Crystal record: Ti2PtAl3 (R-3m)

Ti2PtAl3 was built from Ta2PtAl3 (R-3m; itself a constructed crystal) by replacing Ta by Ti.

How was it computed?
The geometry is from r2SCAN (our DFT code, 500 eV cutoff) under symmetry constraints. Values from the hybrid HSE06 (our DFT code), PBEsol (VASP) and the hybrid HSEsol+SOC (our DFT code) follow a separate relaxation.

Computing times, on virtual CPUs of a shared AMD EPYC server
Method | k-points | One run
r2SCAN (our DFT code) | 8×8×8 | 39 s on 1 CPU
r2SCAN (VASP) | 8×8×8 | not given
PBEsol (VASP) | 8×8×8 | not given
TASK (VASP) | 8×8×8 | not given
r2SCAN+SOC (our DFT code) | 8×8×8 | 1.8 min on 2 CPUs
HSE06 (our DFT code) | 7×7×7 | 37 s on 4 CPUs
HSEsol+SOC (our DFT code) | 7×7×7 | 2.6 min on 8 CPUs
RPA@r2SCAN (VASP) | n/a | not given
PBEsol+DMFT (w2dynamics) | 10×10×10 | not given
One run is the wall time to compute the 6-atom cell from scratch, at fixed geometry with those k-points, plus any analysis of its bands, orbitals and charges, which differs between methods. The RPA's time for a cell covers about twenty starts of its program, on the primitive cell and several k-meshes, which count as one run. DMFT's k-points and times are for primitive cells, which can have fewer atoms, and one run covers its bands and all the iterations of its loop.

HSE06 tends to make a metal's bands too wide and its moments too large, so a GGA is often nearer to measurement. HSEsol+SOC tends to make a metal's bands too wide and its moments too large, so a GGA is often nearer to measurement. HSEsol is HSE06's screened hybrid on PBEsol in place of PBE. The density of states is a broadened average over interpolated bands, and can be 20% or more from the value at the Fermi level itself.

What does the calculation predict?
Property | r2SCAN | HSE06 | PBEsol | HSEsol+SOC
Formation energy (eV/atom) | −0.732 | −0.732 | −0.660 | n/a
Volume per atom (Å³) | 15.58 | 15.50 | 15.42 | 15.19
Density of states at E_F (states/eV per atom) | 0.86 | 0.54 | 0.96 | 0.52
Highest phonon at Γ (cm⁻¹) | n/a | 544 | n/a | n/a

It has no band gap in r2SCAN, and the states at the Fermi level are mainly Ti d. It has none in HSE06 or HSEsol+SOC either. Dynamical mean-field theory (PBEsol+DMFT in w2dynamics; U = 3.7 eV and J = 0.57 eV on Ti d) describes the paramagnet at 600 K. Such results depend on U and J. The paramagnet is a Fermi liquid. It has a mass enhancement of 1.3 and no large unscreened d moment.

What is known of its stability?
At 0 K, HSE06 finds no imaginary vibration at the zone centre. The RPA's numerical error is about 5 meV per atom in a crystal with a clear gap and 15 in one without, or at times three times that, so it doesn't resolve smaller differences. In RPA@r2SCAN (VASP), at the r2SCAN geometry, this crystal's formation energy from the elements is −0.670 eV/atom.

Where are the atoms?
The crystal is trigonal (R-3m). Its primitive cell in fractional coordinates:
a, b, c = 5.041, 5.041, 5.041 Å; α, β, γ = 61.42°, 61.42°, 61.42°
Al 0 0 0.5
Al 0.5 0 0
Al 0 0.5 0
Ti 0.3749 0.3749 0.3749
Ti 0.6251 0.6251 0.6251
Pt 0 0 0